Relaxed structures from a DFT study of NHN adsorbed on Pt(111)

They can include metastable forms and reference structures, such as a clean host or a free molecule. Learned potentials proposed many of the starting structures, and made any amorphous part.

A slab (HN2Pt76), relaxed in rev-vdW-DF2 with the first 38 atoms held:
79
Lattice="12.1874 0 0 -6.0937 10.5546 0 0 0 22.5" pbc="T T F"
Pt 0 0 6
Pt 4.811 0.555 6
Pt 9.622 1.111 6
Pt 2.245 1.667 6
Pt 7.056 2.222 6
Pt -0.321 2.777 6
Pt 4.49 3.333 6
Pt 9.301 3.889 6
Pt 1.924 4.444 6
Pt 6.735 5 6
Pt -0.641 5.555 6
Pt 4.169 6.111 6
Pt -3.207 6.666 6
Pt 1.604 7.222 6
Pt 6.414 7.777 6
Pt -0.962 8.333 6
Pt 3.849 8.888 6
Pt -3.528 9.444 6
Pt 1.283 9.999 6
Pt 3.207 0.37 8.283
Pt 8.018 0.926 8.283
Pt 0.641 1.481 8.283
Pt 5.452 2.037 8.283
Pt 10.263 2.592 8.283
Pt 2.886 3.148 8.283
Pt 7.697 3.703 8.283
Pt 0.321 4.259 8.283
Pt 5.132 4.814 8.283
Pt -2.245 5.37 8.283
Pt 2.566 5.925 8.283
Pt 7.377 6.481 8.283
Pt 0 7.036 8.283
Pt 4.811 7.592 8.283
Pt -2.566 8.147 8.283
Pt 2.245 8.703 8.283
Pt -5.132 9.258 8.283
Pt -0.321 9.814 8.283
Pt 4.49 10.369 8.283
Pt 1.609 0.187 10.544
Pt 6.414 0.736 10.534
Pt 11.232 1.293 10.534
Pt 3.85 1.857 10.535
Pt 8.665 2.406 10.538
Pt 1.299 2.971 10.538
Pt 6.095 3.51 10.527
Pt -1.273 4.074 10.537
Pt 8.353 5.187 10.527
Pt 0.972 5.74 10.541
Pt -1.603 6.855 10.533
Pt 0.648 8.514 10.535
Pt -1.931 9.621 10.534
Pt 2.888 10.183 10.517
Pt 3.554 4.667 10.61
Pt 5.777 6.296 10.558
Pt 3.226 7.389 10.575
Pt -4.202 7.958 10.609
Pt 5.467 9.062 10.567
Pt 0.013 0.036 12.831
Pt 4.828 0.552 12.83
Pt 9.638 1.132 12.833
Pt 2.259 1.677 12.837
Pt 7.072 2.209 12.832
Pt -0.308 2.794 12.831
Pt 4.508 3.307 12.833
Pt 9.332 3.885 12.833
Pt 1.92 4.441 12.843
Pt 6.794 4.945 12.777
Pt -0.62 5.564 12.833
Pt -3.157 6.653 12.841
Pt 1.592 7.24 12.832
Pt -0.957 8.344 12.835
Pt 3.811 8.961 12.789
Pt -3.494 9.47 12.849
Pt 1.281 10.014 12.831
Pt 4.179 6.101 13
Pt 6.474 7.794 12.95
N 4.763 6.582 14.82
N 5.755 7.318 14.781
H 6.159 7.62 15.685

A slab (HN2Pt76), relaxed in rev-vdW-DF2 with the first 38 atoms held:
79
Lattice="12.1874 0 0 -6.0937 10.5546 0 0 0 22.5" pbc="T T F"
Pt 0 0 6
Pt 4.811 0.555 6
Pt 9.622 1.111 6
Pt 2.245 1.667 6
Pt 7.056 2.222 6
Pt -0.321 2.777 6
Pt 4.49 3.333 6
Pt 9.301 3.889 6
Pt 1.924 4.444 6
Pt 6.735 5 6
Pt -0.641 5.555 6
Pt 4.169 6.111 6
Pt -3.207 6.666 6
Pt 1.604 7.222 6
Pt 6.414 7.777 6
Pt -0.962 8.333 6
Pt 3.849 8.888 6
Pt -3.528 9.444 6
Pt 1.283 9.999 6
Pt 3.207 0.37 8.283
Pt 8.018 0.926 8.283
Pt 0.641 1.481 8.283
Pt 5.452 2.037 8.283
Pt 10.263 2.592 8.283
Pt 2.886 3.148 8.283
Pt 7.697 3.703 8.283
Pt 0.321 4.259 8.283
Pt 5.132 4.814 8.283
Pt -2.245 5.37 8.283
Pt 2.566 5.925 8.283
Pt 7.377 6.481 8.283
Pt 0 7.036 8.283
Pt 4.811 7.592 8.283
Pt -2.566 8.147 8.283
Pt 2.245 8.703 8.283
Pt -5.132 9.258 8.283
Pt -0.321 9.814 8.283
Pt 4.49 10.369 8.283
Pt 1.596 0.192 10.533
Pt 6.416 0.744 10.536
Pt 3.833 1.86 10.535
Pt 6.099 3.516 10.535
Pt 3.523 4.621 10.53
Pt 0.965 5.74 10.534
Pt 5.787 6.286 10.536
Pt -1.608 6.861 10.531
Pt 3.21 7.403 10.527
Pt -4.171 7.962 10.534
Pt 0.646 8.523 10.534
Pt 5.452 9.07 10.537
Pt -1.932 9.639 10.534
Pt 11.218 1.308 10.572
Pt 8.681 2.411 10.601
Pt 1.238 2.963 10.6
Pt -1.288 4.077 10.551
Pt 8.358 5.164 10.57
Pt 2.901 10.208 10.585
Pt 4.796 0.577 12.83
Pt 2.246 1.681 12.839
Pt 7.037 2.233 12.813
Pt 4.489 3.348 12.831
Pt 1.958 4.479 12.842
Pt 6.744 5.007 12.843
Pt -0.609 5.648 12.804
Pt 4.189 6.099 12.828
Pt -3.209 6.739 12.843
Pt 1.614 7.236 12.833
Pt 6.425 7.772 12.837
Pt -0.977 8.374 12.832
Pt 3.867 8.808 12.837
Pt -3.531 9.469 12.837
Pt 1.23 9.975 12.84
Pt -6.071 10.543 12.809
Pt 9.564 0.922 12.919
Pt -0.298 2.843 12.934
Pt 9.312 4.03 12.931
N -1.673 3.005 14.408
N 9.928 1.895 14.663
H 9.207 1.955 15.4

A slab (HN2Pt76), relaxed in rev-vdW-DF2 with the first 38 atoms held:
79
Lattice="12.1874 0 0 -6.0937 10.5546 0 0 0 22.5" pbc="T T F"
Pt 0 0 6
Pt 4.811 0.555 6
Pt 9.622 1.111 6
Pt 2.245 1.667 6
Pt 7.056 2.222 6
Pt -0.321 2.777 6
Pt 4.49 3.333 6
Pt 9.301 3.889 6
Pt 1.924 4.444 6
Pt 6.735 5 6
Pt -0.641 5.555 6
Pt 4.169 6.111 6
Pt -3.207 6.666 6
Pt 1.604 7.222 6
Pt 6.414 7.777 6
Pt -0.962 8.333 6
Pt 3.849 8.888 6
Pt -3.528 9.444 6
Pt 1.283 9.999 6
Pt 3.207 0.37 8.283
Pt 8.018 0.926 8.283
Pt 0.641 1.481 8.283
Pt 5.452 2.037 8.283
Pt 10.263 2.592 8.283
Pt 2.886 3.148 8.283
Pt 7.697 3.703 8.283
Pt 0.321 4.259 8.283
Pt 5.132 4.814 8.283
Pt -2.245 5.37 8.283
Pt 2.566 5.925 8.283
Pt 7.377 6.481 8.283
Pt 0 7.036 8.283
Pt 4.811 7.592 8.283
Pt -2.566 8.147 8.283
Pt 2.245 8.703 8.283
Pt -5.132 9.258 8.283
Pt -0.321 9.814 8.283
Pt 4.49 10.369 8.283
Pt 1.608 0.184 10.531
Pt 6.426 0.742 10.535
Pt 3.843 1.853 10.531
Pt 6.096 3.516 10.536
Pt 3.513 4.615 10.534
Pt 0.957 5.735 10.535
Pt 5.776 6.285 10.53
Pt -1.604 6.851 10.536
Pt 3.204 7.402 10.529
Pt -4.17 7.956 10.53
Pt 0.652 8.525 10.541
Pt 5.45 9.061 10.534
Pt -1.919 9.63 10.535
Pt 11.224 1.291 10.55
Pt 8.684 2.405 10.599
Pt 1.24 2.951 10.599
Pt -1.287 4.061 10.574
Pt 8.358 5.159 10.586
Pt 2.903 10.204 10.571
Pt 4.826 0.56 12.83
Pt 2.288 1.647 12.842
Pt 7.044 2.223 12.812
Pt 4.477 3.338 12.833
Pt 1.92 4.442 12.838
Pt 6.672 5.026 12.844
Pt -0.624 5.591 12.808
Pt 4.158 6.101 12.827
Pt -3.207 6.754 12.843
Pt 1.61 7.221 12.831
Pt 6.419 7.764 12.838
Pt -0.944 8.357 12.833
Pt 3.857 8.829 12.842
Pt -3.505 9.455 12.835
Pt 1.291 10.003 12.842
Pt -6.039 10.488 12.804
Pt 9.667 0.987 12.931
Pt -0.284 2.736 12.936
Pt 9.196 4.071 12.922
N 10.597 2.257 14.403
N 9.776 3.204 14.67
H 9.086 2.973 15.403

A slab (HN2Pt76), relaxed in rev-vdW-DF2 with the first 38 atoms held:
79
Lattice="12.1874 0 0 -6.0937 10.5546 0 0 0 22.5" pbc="T T F"
Pt 0 0 6
Pt 4.811 0.555 6
Pt 9.622 1.111 6
Pt 2.245 1.667 6
Pt 7.056 2.222 6
Pt -0.321 2.777 6
Pt 4.49 3.333 6
Pt 9.301 3.889 6
Pt 1.924 4.444 6
Pt 6.735 5 6
Pt -0.641 5.555 6
Pt 4.169 6.111 6
Pt -3.207 6.666 6
Pt 1.604 7.222 6
Pt 6.414 7.777 6
Pt -0.962 8.333 6
Pt 3.849 8.888 6
Pt -3.528 9.444 6
Pt 1.283 9.999 6
Pt 3.207 0.37 8.283
Pt 8.018 0.926 8.283
Pt 0.641 1.481 8.283
Pt 5.452 2.037 8.283
Pt 10.263 2.592 8.283
Pt 2.886 3.148 8.283
Pt 7.697 3.703 8.283
Pt 0.321 4.259 8.283
Pt 5.132 4.814 8.283
Pt -2.245 5.37 8.283
Pt 2.566 5.925 8.283
Pt 7.377 6.481 8.283
Pt 0 7.036 8.283
Pt 4.811 7.592 8.283
Pt -2.566 8.147 8.283
Pt 2.245 8.703 8.283
Pt -5.132 9.258 8.283
Pt -0.321 9.814 8.283
Pt 4.49 10.369 8.283
Pt 6.426 0.734 10.531
Pt 11.233 1.292 10.54
Pt 8.656 2.403 10.534
Pt -1.282 4.065 10.537
Pt 8.324 5.167 10.537
Pt 0.959 5.737 10.522
Pt 5.774 6.29 10.543
Pt -1.609 6.841 10.535
Pt 3.213 7.399 10.537
Pt -4.17 7.961 10.535
Pt 0.645 8.511 10.54
Pt 5.47 9.077 10.542
Pt -1.924 9.617 10.531
Pt 2.897 10.178 10.537
Pt 1.628 0.222 10.613
Pt 3.854 1.847 10.557
Pt 1.295 2.953 10.56
Pt 6.054 3.506 10.61
Pt 3.533 4.615 10.559
Pt 4.878 0.473 12.793
Pt 9.644 1.103 12.834
Pt 7.107 2.195 12.842
Pt -0.33 2.777 12.829
Pt 9.306 3.882 12.837
Pt 1.874 4.517 12.798
Pt -0.652 5.554 12.836
Pt 4.179 6.125 12.831
Pt -3.198 6.64 12.83
Pt 1.615 7.232 12.838
Pt 6.423 7.763 12.837
Pt -0.948 8.301 12.836
Pt 3.864 8.889 12.832
Pt -3.512 9.385 12.838
Pt 1.318 9.98 12.836
Pt 6.095 10.538 12.847
Pt 6.755 4.998 12.851
Pt 2.246 1.59 12.969
Pt 4.558 3.316 12.962
N 3.287 2.601 14.342
N 3.202 2.629 15.558
H 3.933 3.223 15.998
